Relaxed surfaces of ThIrSb3 (Pbcm)

Miller indices refer to the conventional cell with roughly a = 12.8 Å, b = 6.3 Å, c = 12.3 Å. A slab's termination, or an adsorbate's site, needn't be the most stable one. Unless it was free, the lattice is the bulk crystal's, which may come from another functional.

A (100) slab (8 Ir, 24 Sb and 8 Th atoms), relaxed in r2SCAN:
40
Lattice="6.3511 0 0 0 12.4705 0 0 0 27.6538" pbc="T T F"
Sb 4.763 0 7.922
Sb 4.763 6.235 7.922
Sb 1.391 3.118 7.99
Sb 1.785 9.353 7.99
Ir 3.306 1.704 9.132
Ir 3.306 4.531 9.132
Ir 6.221 7.94 9.132
Ir 6.221 10.766 9.132
Sb 5.36 3.118 9.851
Sb 4.166 9.353 9.851
Sb 1.588 0 10.264
Sb 1.588 6.235 10.264
Th 4.763 0 11.283
Th 4.763 6.235 11.283
Th 1.719 3.118 11.388
Th 1.457 9.353 11.388
Sb 6.316 1.539 13.79
Sb 6.316 4.696 13.79
Sb 3.21 7.774 13.79
Sb 3.21 10.932 13.79
Sb 3.141 1.539 13.864
Sb 3.141 4.696 13.864
Sb 0.035 7.774 13.864
Sb 0.035 10.932 13.864
Th 4.894 3.118 16.266
Th 4.633 9.353 16.266
Th 1.588 0 16.371
Th 1.588 6.235 16.371
Sb 4.763 0 17.39
Sb 4.763 6.235 17.39
Sb 2.185 3.118 17.803
Sb 0.991 9.353 17.803
Ir 0.13 1.704 18.521
Ir 0.13 4.531 18.521
Ir 3.045 7.94 18.521
Ir 3.045 10.766 18.521
Sb 1.588 0 19.732
Sb 4.567 3.118 19.664
Sb 1.588 6.235 19.732
Sb 4.96 9.353 19.664

A (110) slab (16 Ir, 48 Sb and 16 Th atoms), relaxed in r2SCAN:
80
Lattice="12.4705 0 0 0 14.1546 0 0 0 27.3369" pbc="T T F"
Sb 9.353 14.12 7.299
Sb 3.118 0.039 7.987
Sb 7.927 3.849 8.182
Sb 10.779 3.849 8.182
Th 6.328 0.854 8.49
Th 12.377 0.854 8.49
Sb 3.118 11.412 8.899
Ir 7.931 12.725 9.027
Ir 10.774 12.725 9.027
Sb 6.363 10.448 9.225
Sb 12.342 10.448 9.225
Sb 9.353 10.774 10.375
Sb 1.58 2.833 10.546
Sb 4.656 2.833 10.546
Th 9.353 5.742 10.534
Th 3.118 5.716 10.632
Ir 7.907 8.623 10.588
Ir 10.799 8.623 10.588
Sb 0.043 6.574 10.679
Sb 6.193 6.574 10.679
Sb 7.762 2.686 10.86
Sb 10.944 2.686 10.86
Sb 3.118 8.786 10.899
Sb 0.039 13.139 11.003
Sb 6.197 13.139 11.003
Th 3.118 14.003 11.147
Ir 1.706 11.1 11.217
Ir 4.529 11.1 11.217
Th 9.353 13.905 11.296
Sb 0.063 9.427 12.386
Sb 6.173 9.427 12.386
Sb 9.353 8.192 12.781
Ir 1.6 7.318 12.87
Ir 4.635 7.318 12.87
Th 0.037 4.393 13.189
Th 6.198 4.393 13.189
Sb 1.54 1.421 13.535
Sb 4.696 1.421 13.535
Sb 3.118 11.633 13.575
Sb 9.353 11.754 13.573
Sb 7.775 1.334 13.802
Sb 10.931 1.334 13.802
Sb 3.118 5.156 13.764
Sb 9.353 5.277 13.762
Th 6.273 12.517 14.148
Th 12.433 12.517 14.148
Ir 7.835 9.593 14.466
Ir 10.87 9.593 14.466
Sb 3.118 8.718 14.555
Sb 6.298 7.484 14.951
Sb 12.408 7.484 14.951
Th 3.118 3.006 16.041
Ir 7.941 5.811 16.12
Ir 10.765 5.811 16.12
Th 9.353 2.907 16.19
Sb 6.274 3.772 16.334
Sb 12.432 3.772 16.334
Sb 9.353 8.125 16.438
Sb 1.527 0.069 16.477
Sb 4.708 0.069 16.477
Ir 1.672 8.287 16.749
Ir 4.563 8.287 16.749
Sb 6.278 10.337 16.658
Sb 12.428 10.337 16.658
Th 9.353 11.194 16.705
Th 3.118 11.168 16.803
Sb 7.815 14.077 16.79
Sb 10.891 14.077 16.79
Sb 3.118 6.136 16.962
Sb 0.128 6.462 18.112
Sb 6.107 6.462 18.112
Ir 1.696 4.185 18.31
Ir 4.539 4.185 18.31
Sb 9.353 5.498 18.438
Th 0.093 1.901 18.847
Th 6.142 1.901 18.847
Sb 1.692 13.061 19.155
Sb 4.543 13.061 19.155
Sb 9.353 2.716 19.35
Sb 3.118 2.79 20.038

A (210) slab (24 Ir, 72 Sb and 24 Th atoms), relaxed in r2SCAN with the first 43 atoms held:
120
Lattice="12.4705 0 0 0 17.9266 0 0 0 28.6125" pbc="T T F"
Th 9.353 10.423 11.839
Sb 1.544 13.506 12.292
Sb 4.692 13.506 12.292
Sb 7.779 13.272 12.42
Sb 10.927 13.272 12.42
Th 3.118 16.355 12.872
Th 9.353 16.144 13.083
Sb 0 3.084 13.258
Sb 6.235 3.084 13.258
Sb 3.118 7.7 13.256
Sb 3.118 4.485 13.364
Ir 7.867 5.183 13.443
Ir 10.839 5.183 13.443
Sb 9.353 7.563 13.393
Sb 0 16.866 13.597
Sb 6.235 16.866 13.597
Ir 7.867 1.092 13.835
Ir 10.839 1.092 13.835
Th 0 8.242 13.938
Th 6.235 8.242 13.938
Sb 3.118 1.168 14.533
Sb 1.544 11.204 14.48
Sb 4.692 11.204 14.48
Sb 9.353 3.183 14.66
Sb 7.779 11.075 14.713
Sb 10.927 11.075 14.713
Th 0 14.036 15.256
Th 6.235 14.036 15.256
Ir 1.632 3.26 15.358
Ir 4.604 3.26 15.358
Sb 0 5.412 15.596
Sb 6.235 5.412 15.596
Sb 3.118 14.715 15.8
Ir 1.632 17.095 15.75
Ir 4.604 17.095 15.75
Sb 9.353 17.793 15.83
Sb 0 1.268 15.935
Sb 6.235 1.268 15.935
Sb 9.353 14.578 15.937
Th 3.118 6.135 16.11
Th 9.353 5.923 16.321
Sb 1.544 9.006 16.773
Sb 4.692 9.006 16.773
Sb 1.425 0.008 7.921
Sb 4.81 0.008 7.921
Sb 7.688 17.799 8.004
Sb 11.018 17.799 8.004
Sb 9.353 12.064 8.4
Th 3.118 2.765 8.681
Sb 6.397 7.78 8.75
Sb 12.308 7.78 8.75
Sb 3.118 8.865 8.798
Sb 3.118 11.813 8.79
Th 9.353 2.704 8.85
Sb 0.008 3.526 9.061
Sb 6.227 3.526 9.061
Ir 7.967 9.997 9.311
Ir 10.739 9.997 9.311
Ir 7.892 5.588 9.487
Ir 10.814 5.588 9.487
Th 6.304 12.585 9.567
Th 12.402 12.585 9.567
Sb 3.118 5.685 9.83
Sb 1.613 15.7 9.794
Sb 4.623 15.7 9.794
Sb 9.353 7.722 9.945
Sb 7.836 15.626 10.006
Sb 10.869 15.626 10.006
Th 6.238 0.619 10.817
Th 12.468 0.619 10.817
Ir 1.677 7.783 10.848
Ir 4.558 7.783 10.848
Sb 0.056 9.856 11.197
Sb 6.179 9.856 11.197
Ir 1.662 3.631 11.27
Ir 4.573 3.631 11.27
Sb 9.353 4.457 11.392
Sb 0.071 5.783 11.434
Sb 6.165 5.783 11.434
Sb 9.353 1.131 11.497
Sb 3.118 1.239 11.463
Th 3.118 10.592 11.686
Sb 7.769 8.757 16.942
Sb 10.937 8.757 16.942
Th 3.118 11.947 17.431
Th 9.353 11.663 17.519
Sb 3.118 3.137 17.841
Sb 6.311 16.505 17.768
Sb 12.395 16.505 17.768
Sb 3.118 17.825 17.764
Ir 7.907 0.718 17.954
Ir 10.798 0.718 17.954
Sb 6.28 12.417 17.999
Sb 12.426 12.417 17.999
Sb 9.353 3.28 18.177
Th 0.012 3.787 18.279
Th 6.223 3.787 18.279
Ir 7.9 14.467 18.328
Ir 10.806 14.467 18.328
Sb 1.494 6.639 19.094
Sb 4.742 6.639 19.094
Sb 7.625 6.682 19.235
Sb 11.081 6.682 19.235
Sb 3.118 14.615 19.341
Sb 9.353 16.498 19.345
Th 0.1 9.714 19.641
Th 6.136 9.714 19.641
Ir 1.663 16.761 19.719
Ir 4.572 16.761 19.719
Ir 1.722 12.309 19.921
Ir 4.513 12.309 19.921
Sb 6.271 0.952 20.173
Sb 12.435 0.952 20.173
Th 3.118 1.255 20.443
Sb 9.353 10.451 20.421
Sb 9.353 13.391 20.384
Th 9.353 1.343 20.506
Sb 0.146 14.506 20.455
Sb 6.089 14.506 20.455
Sb 3.118 10.201 20.798

A (101) slab (16 Ir, 48 Sb and 16 Th atoms), relaxed in r2SCAN:
80
Lattice="6.3511 0 0 0 17.7631 0 0 0 33.6657" pbc="T T F"
Sb 1.492 15.561 7.68
Sb 1.233 1.699 8.162
Th 4.549 15.031 8.472
Ir 3.072 17.602 8.471
Sb 3.044 12.02 9.017
Sb 0.068 12.129 9.049
Sb 5.194 0.628 9.669
Sb 1.651 4.62 9.914
Th 4.736 9.345 9.914
Ir 3.095 2.284 9.991
Sb 4.792 4.348 10.155
Sb 1.539 8.513 10.227
Ir 3.404 6.577 10.644
Th 1.587 17.124 10.614
Sb 6.233 14.233 11.229
Sb 3.061 14.252 11.251
Sb 5.689 6.998 11.86
Th 1.544 11.391 11.949
Sb 1.662 2.285 12.209
Ir 0.267 4.555 12.285
Ir 3.226 8.718 12.493
Sb 4.718 10.963 12.546
Th 4.827 1.76 12.767
Sb 2.448 6.096 12.982
Sb 6.272 16.53 13.491
Sb 3.122 16.571 13.459
Th 4.611 13.733 14.125
Sb 4.798 4.486 14.442
Ir 0.122 6.673 14.415
Sb 1.472 8.978 14.45
Sb 4.657 8.555 14.778
Sb 1.515 12.998 14.799
Ir 6.035 10.85 14.898
Th 1.707 3.792 15.112
Sb 3.31 0.939 15.694
Sb 0.106 0.971 15.656
Sb 3.766 11.473 16.299
Th 1.578 15.862 16.371
Sb 1.561 6.593 16.719
Ir 2.894 8.95 16.709
Sb 4.736 15.294 16.947
Ir 6.069 12.937 16.956
Th 4.753 6.025 17.295
Sb 0.59 10.414 17.367
Sb 0.134 3.185 17.972
Sb 3.281 3.153 18.01
Th 4.883 0.332 18.554
Ir 2.86 11.037 18.768
Sb 4.69 8.889 18.866
Sb 1.482 13.332 18.888
Sb 4.648 12.909 19.216
Sb 1.622 17.401 19.224
Ir 3.298 15.214 19.251
Th 1.436 8.155 19.54
Sb 6.298 5.316 20.207
Sb 3.097 5.357 20.175
Sb 5.624 15.791 20.684
Th 1.652 2.363 20.899
Sb 1.542 10.924 21.119
Ir 0.051 13.169 21.173
Ir 3.442 17.332 21.381
Sb 4.837 1.839 21.457
Th 4.72 10.496 21.717
Sb 2.514 14.889 21.805
Sb 6.237 7.635 22.415
Sb 3.057 7.654 22.437
Ir 0.229 15.31 23.022
Th 4.762 4.763 23.052
Sb 4.715 13.374 23.439
Sb 1.616 17.539 23.511
Ir 6.27 1.839 23.674
Th 1.561 12.542 23.752
Sb 4.827 17.267 23.752
Sb 2.019 3.496 23.996
Sb 3.244 9.758 24.617
Sb 6.22 9.867 24.649
Ir 6.247 4.285 25.195
Th 1.374 6.856 25.193
Sb 4.409 2.425 25.504
Sb 4.667 6.326 25.985

A (102) slab (16 Ir, 48 Sb and 16 Th atoms), relaxed in r2SCAN:
80
Lattice="6.3511 0 0 0 28.206 0 0 0 26.1372" pbc="T T F"
Sb 1.016 1.151 7.739
Sb 2.159 15.254 7.739
Ir 0.029 3.53 8.445
Ir 3.147 17.633 8.445
Sb 4.525 13.368 8.575
Sb 5.002 27.471 8.575
Sb 2.959 8.942 8.701
Sb 0.216 23.045 8.701
Sb 4.587 5.425 8.763
Sb 4.94 19.528 8.763
Th 1.492 5.904 8.871
Sb 0.138 9.304 8.859
Th 1.683 20.007 8.871
Sb 3.037 23.407 8.859
Th 1.708 12.25 9.256
Th 1.468 26.353 9.256
Ir 3 0.63 9.718
Ir 0.176 14.733 9.718
Sb 4.746 2.566 10.323
Sb 1.651 2.827 10.288
Sb 4.78 16.669 10.323
Sb 1.525 16.93 10.288
Ir 3.287 4.728 11.151
Th 4.729 7.62 11.18
Ir 6.24 18.831 11.151
Th 4.798 21.723 11.18
Sb 0.083 10.501 11.566
Sb 3.092 24.604 11.566
Sb 3.2 10.517 11.656
Sb 6.327 24.62 11.656
Sb 1.495 0.019 11.828
Sb 1.681 14.122 11.828
Sb 1.447 6.742 11.879
Th 4.817 13.442 11.876
Sb 1.728 20.845 11.879
Th 4.709 27.545 11.876
Ir 0.114 2.301 12.362
Ir 3.061 16.404 12.362
Sb 5.595 4.794 12.707
Sb 3.932 18.897 12.707
Sb 2.419 3.477 13.43
Sb 0.756 17.58 13.43
Ir 3.29 5.969 13.775
Ir 6.237 20.072 13.775
Sb 4.623 1.528 14.258
Sb 4.67 8.252 14.309
Th 1.534 8.931 14.261
Sb 4.904 15.631 14.258
Sb 4.856 22.355 14.309
Th 1.642 23.034 14.261
Sb 3.151 11.857 14.481
Sb 0.024 25.96 14.481
Sb 6.268 11.872 14.571
Sb 3.259 25.975 14.571
Th 1.553 0.65 14.957
Ir 0.111 3.542 14.986
Th 1.623 14.753 14.957
Ir 3.064 17.645 14.986
Sb 4.826 5.443 15.85
Sb 1.571 5.704 15.814
Sb 4.7 19.546 15.85
Sb 1.605 19.807 15.814
Ir 6.175 7.64 16.419
Ir 3.351 21.743 16.419
Th 4.643 10.123 16.881
Th 4.884 24.226 16.881
Th 4.668 2.367 17.266
Sb 6.213 13.07 17.279
Th 4.859 16.47 17.266
Sb 3.314 27.173 17.279
Sb 1.412 2.846 17.374
Sb 3.392 13.431 17.436
Sb 1.764 16.949 17.374
Sb 6.135 27.534 17.436
Sb 1.826 9.006 17.562
Sb 1.349 23.109 17.562
Ir 3.204 4.74 17.692
Ir 6.322 18.843 17.692
Sb 4.192 7.119 18.398
Sb 5.335 21.222 18.398

A (211) slab (24 Ir, 72 Sb and 24 Th atoms), relaxed in r2SCAN:
120
Lattice="13.9946 0 0 5.7646 16.9744 0 0 0 28.0605" pbc="T T F"
Sb 5.666 2.796 7.837
Sb 10.5 16.838 7.992
Sb 13.979 11.946 8.19
Sb 6.852 11.542 8.292
Sb 10.346 6.623 8.418
Th 7.826 8.423 8.541
Sb 1.931 2.73 8.567
Sb 12.079 1.903 8.684
Sb 8.906 2.831 8.652
Th 13.318 15.324 8.767
Sb 16.674 10.836 8.984
Sb 6.27 15.734 8.958
Sb 9.702 10.955 9.079
Ir 11.072 4.251 9.423
Ir 9.713 0.404 9.513
Ir 4.029 4.179 9.504
Sb 6.179 5.927 9.482
Th 3.477 7.427 9.485
Th 8.914 14.083 9.517
Ir 2.618 0.278 9.762
Sb 12.569 10.05 9.942
Sb 16.168 14.824 10.06
Ir 13.731 3.545 10.158
Th 12.964 6.539 10.169
Ir 6.694 3.294 10.292
Sb 5.452 9.9 10.302
Ir 18.183 16.678 10.349
Th 4.866 13.133 10.455
Ir 11.152 16.321 10.615
Sb 1.838 5.053 10.707
Sb 7.543 0.885 10.782
Sb 4.363 1.879 10.885
Sb 11.791 13.742 11.026
Sb 0.529 1.203 11.071
Th 8.961 5.472 11.167
Sb 15.23 9.038 11.203
Th 14.654 12.252 11.34
Sb 8.292 8.796 11.569
Sb 10.705 1.072 11.918
Sb 11.742 3.946 11.928
Sb 8.64 15.908 12.043
Sb 7.597 12.852 12.1
Th 4.692 4.707 12.397
Sb 11.099 7.981 12.36
Th 10.408 11.209 12.419
Sb 3.975 7.937 12.517
Sb 18.825 15.829 12.767
Sb 7.496 3.195 12.945
Sb 15.047 15.067 12.94
Sb 17.382 11.876 13.048
Sb 11.849 16.255 13.209
Ir 8.36 0.647 13.282
Sb 13.873 7.127 13.331
Ir 1.12 0.334 13.527
Th 14.546 3.764 13.475
Th 6.147 10.238 13.537
Sb 6.822 6.976 13.562
Ir 12.675 13.729 13.581
Ir 5.452 13.473 13.792
Sb 3.3 2.148 13.908
Sb 13.161 11.038 14.153
Ir 16.773 16.687 14.269
Th 10.313 2.947 14.523
Sb 9.638 6.209 14.498
Ir 15.34 12.852 14.534
Ir 9.55 16.431 14.479
Th 15.909 9.422 14.585
Sb 2.587 6.058 14.73
Ir 8.1 12.539 14.778
Sb 10.376 13.905 14.852
Sb 13.072 1.309 15.013
Sb 8.965 9.99 15.116
Sb 7.177 15.093 15.12
Sb 17.395 14.331 15.293
Sb 12.485 5.249 15.543
Th 6.052 1.976 15.641
Sb 5.361 5.204 15.701
Th 11.768 8.479 15.663
Sb 8.863 0.334 15.96
Sb 13.584 14.251 16.018
Sb 4.718 9.239 16.132
Sb 5.755 12.113 16.143
Sb 8.168 4.39 16.491
Th 1.806 0.933 16.72
Sb 15.225 4.148 16.858
Th 7.499 7.713 16.894
Sb 15.931 11.982 16.989
Sb 10.434 16.418 17.034
Sb 12.097 11.306 17.175
Sb 8.917 12.301 17.279
Sb 14.622 8.133 17.354
Ir 11.073 13.839 17.446
Th 11.594 0.052 17.606
Ir 18.036 13.482 17.711
Sb 11.008 3.286 17.758
Ir 9.766 9.892 17.769
Th 3.497 6.647 17.892
Ir 16.724 9.641 17.903
Sb 6.056 15.335 18.001
Sb 3.891 3.136 18.118
Ir 13.842 12.907 18.299
Ir 6.747 12.782 18.548
Th 13.31 16.077 18.543
Th 12.983 5.758 18.576
Sb 10.281 7.259 18.578
Ir 5.389 8.935 18.637
Ir 12.431 9.006 18.557
Sb 6.758 2.231 18.982
Sb 13.781 2.35 19.077
Sb 15.954 14.426 19.102
Th 8.907 14.836 19.294
Sb 7.554 10.355 19.409
Sb 4.381 11.282 19.376
Th 8.634 4.762 19.519
Sb 14.529 10.455 19.493
Sb 6.114 6.562 19.643
Sb 9.608 1.643 19.769
Sb 2.481 1.239 19.871
Sb 11.725 13.322 20.068
Sb 10.794 10.389 20.224

A (111) slab (16 Ir, 48 Sb and 16 Th atoms), relaxed in r2SCAN with the first 30 atoms held:
80
Lattice="13.9946 0 0 2.8823 13.858 0 0 0 25.8129" pbc="T T F"
Sb 3.991 1.94 11.052
Th 6.105 4.497 11.449
Sb 7.197 9.591 11.379
Sb 14.655 11.962 11.449
Ir 15.319 7.275 11.51
Sb 10.392 8.377 11.489
Sb 13.214 5.424 11.624
Sb 3.394 8.939 11.741
Ir 8.112 7.107 11.885
Th 7.546 12.71 12.024
Sb 13.91 1.45 12.148
Sb 6.796 1.356 12.356
Sb 13.587 9.104 12.468
Th 1.953 4.021 12.641
Sb 10.392 11.389 12.837
Sb 8.951 4.771 12.976
Th 3.394 12.139 13.172
Sb 5.756 7.056 13.345
Sb 9.664 0.945 13.457
Sb 2.55 0.852 13.665
Th 11.796 3.45 13.789
Ir 11.23 9.053 13.928
Sb 1.953 7.221 14.072
Sb 6.129 10.736 14.189
Sb 8.951 7.783 14.324
Ir 4.023 8.885 14.303
Sb 4.687 4.198 14.364
Sb 12.146 6.569 14.434
Th 13.238 11.663 14.364
Sb 12.469 0.362 14.761
Sb 11.712 7.15 7.904
Sb 8.433 9.527 8.147
Sb 12.536 3.118 8.265
Th 3.547 0.318 8.399
Sb 5.41 2.998 8.649
Th 14.51 5.818 8.831
Sb 4.839 9.621 8.861
Sb 11.8 9.967 8.922
Sb 9.129 12.991 8.928
Sb 15.067 8.937 9.016
Ir 13.997 11.425 9.099
Sb 7.573 6.832 9.212
Th 15.864 13.741 9.237
Sb 1.205 2.636 9.317
Ir 6.874 11.371 9.336
Sb 8.108 2.487 9.685
Ir 2.649 10.828 10.033
Th 10.34 5.184 10.105
Sb 3.412 5.973 10.283
Ir 12.759 7.826 10.339
Ir 9.578 10.614 10.311
Sb 4.682 12.506 10.282
Th 11.831 13.143 10.516
Sb 11.105 2.023 10.799
Ir 5.476 7.674 10.753
Sb 5.355 0.279 15.014
Ir 13.867 8.486 15.059
Th 7.511 3.017 15.297
Sb 14.66 3.654 15.531
Ir 9.765 5.546 15.502
Ir 6.584 8.334 15.474
Sb 15.93 10.187 15.53
Th 9.002 10.976 15.708
Ir 2.699 5.332 15.78
Sb 11.234 13.673 16.127
Ir 12.468 4.789 16.477
Sb 4.143 13.524 16.496
Th 3.478 2.419 16.576
Sb 11.77 9.328 16.601
Ir 5.346 4.734 16.714
Sb 4.275 7.223 16.797
Sb 10.214 3.169 16.885
Sb 7.542 6.193 16.891
Sb 14.503 6.539 16.952
Th 4.832 10.342 16.982
Sb 13.932 13.162 17.164
Th 12.913 1.984 17.414
Sb 6.807 13.042 17.548
Sb 10.909 6.633 17.666
Sb 7.63 9.01 17.909
